Relaxed surfaces of Ir3Si7 (Im-3m)

Miller indices refer to the conventional cell with roughly a = 8.3 Å. A slab's termination, or an adsorbate's site, needn't be the most stable one. Unless it was free, the lattice is the bulk crystal's, which may come from another functional.

A (431) slab (42 Ir and 98 Si atoms), relaxed in r2SCAN:
140
Lattice="7.266 0 0 2.422 24.6995 0 0 0 25.8379" pbc="T T F"
Si 7.951 20.192 7.34
Si 6.712 12.865 7.476
Ir 0.874 5.519 7.626
Si 3.287 5.241 7.683
Si 6.239 6.984 7.691
Ir 1.629 13.709 7.735
Si 3.616 0.673 7.813
Si 2.383 11.376 7.935
Si 5.523 19.622 7.925
Ir 4.058 2.915 8.041
Si 1.625 3.28 8.053
Si 4.915 11.27 8.075
Ir 3.147 19.602 8.099
Si 6.604 2.039 8.152
Si 8.02 15.811 8.301
Si 3.61 21.911 8.315
Si 0.957 9.379 8.409
Si 4.018 17.468 8.525
Ir 6.336 17.483 8.632
Ir 5.818 9.159 8.69
Si 3.686 14.164 8.835
Si 0.801 0.32 8.957
Si 1.787 7.144 9.036
Ir 5.294 23.524 8.987
Ir 4.224 6.972 9.139
Si 8.482 18.626 9.124
Si 7.799 23.397 9.248
Si 6.275 21.284 9.52
Si 4.917 4.639 9.556
Si 7.305 4.758 9.649
Ir 8.732 21.211 9.586
Ir 5.72 12.961 9.705
Si 8.161 13.026 9.822
Si 3.72 9.257 9.941
Si 6.005 15.451 9.916
Si 3.185 2.511 10.19
Ir 0.734 2.497 10.269
Si 6.591 10.748 10.273
Ir 1.755 10.805 10.294
Si 3.471 19.952 10.409
Si 6.202 7.6 10.474
Si 3.17 16.707 10.646
Si 3.893 0.323 10.718
Ir 8.002 16.791 10.697
Ir 6.359 0.325 10.757
Si 5.993 18.302 10.804
Si 3.736 12.104 10.881
Si 4.663 22.827 11.238
Si 3.321 6.331 11.269
Ir 0.877 6.37 11.285
Ir 4.127 14.521 11.265
Si 1.668 14.632 11.348
Si 2.297 22.795 11.256
Si 6.001 2.586 11.666
Si 1.332 8.787 11.681
Si 1.628 4.108 11.847
Ir 4.079 4.091 11.838
Ir 5.503 20.566 11.78
Si 7.952 20.56 11.789
Si 1.125 0.944 12.102
Si 6.14 13.308 12.144
Ir 3.98 18.374 12.297
Si 8.793 18.404 12.341
Ir 3.328 10.144 12.362
Si 5.757 10.134 12.409
Si 6.103 5.461 12.491
Si 1.32 11.642 12.579
Si 4.138 7.902 12.876
Ir 6.596 7.899 12.908
Si 7.236 16.139 12.917
Si 4.874 16.16 12.921
Ir 5.514 24.4 12.93
Si 7.972 24.398 12.961
Si 3.585 2.139 13.346
Si 3.524 20.657 13.259
Si 6.353 22.165 13.429
Si 3.317 13.895 13.497
Ir 8.13 13.926 13.541
Ir 8.782 22.156 13.475
Si 1.297 6.656 13.736
Si 5.97 18.991 13.694
Si 0.794 3.491 13.991
Ir 5.609 3.509 14
Si 4.157 11.74 14.049
Ir 6.607 11.734 14.058
Si 3.687 5.014 14.172
Si 3.511 23.513 14.157
Si 3.176 17.667 14.49
Ir 1.545 1.23 14.553
Si 6.367 1.269 14.569
Si 2.547 9.504 14.582
Si 7.447 9.472 14.6
Ir 7.983 17.778 14.573
Si 6.117 13.997 15.034
Si 8.374 20.196 14.956
Ir 3.329 7.275 15.08
Si 5.795 7.277 15.12
Ir 4.108 15.509 15.14
Si 1.674 15.592 15.191
Si 3.486 0 15.364
Si 1.373 12.348 15.429
Ir 3.089 21.494 15.544
Ir 1.688 5.103 15.568
Si 6.503 5.089 15.648
Si 5.519 21.551 15.565
Si 6.105 16.848 15.922
Si 8.39 23.042 15.897
Si 3.949 19.273 16.016
Ir 6.39 19.338 16.133
Si 2.383 2.842 16.188
Si 4.771 2.96 16.282
Si 5.835 11.015 16.318
Ir 3.378 11.088 16.252
Si 4.311 8.903 16.59
Ir 5.464 0.628 16.699
Si 3.628 13.673 16.714
Si 0.635 0.456 16.802
Si 1.621 7.28 16.881
Ir 6.816 8.776 16.851
Si 8.424 18.135 17.003
Ir 6.292 23.141 17.148
Ir 5.774 14.816 17.206
Si 8.092 14.832 17.313
Si 3.887 22.921 17.429
Si 1.233 10.388 17.523
Si 4.09 16.489 17.537
Si 3.084 5.561 17.686
Ir 1.697 12.697 17.739
Si 0.797 4.32 17.785
Ir 5.63 4.685 17.797
Si 7.194 21.03 17.763
Si 6.587 12.678 17.913
Si 2.461 20.923 17.903
Si 6.072 6.927 18.025
Si 3.449 0.616 18.147
Ir 3.215 18.59 18.103
Ir 1.548 2.081 18.212
Si 6.401 2.359 18.155
Si 5.398 19.434 18.362
Si 4.159 12.107 18.498
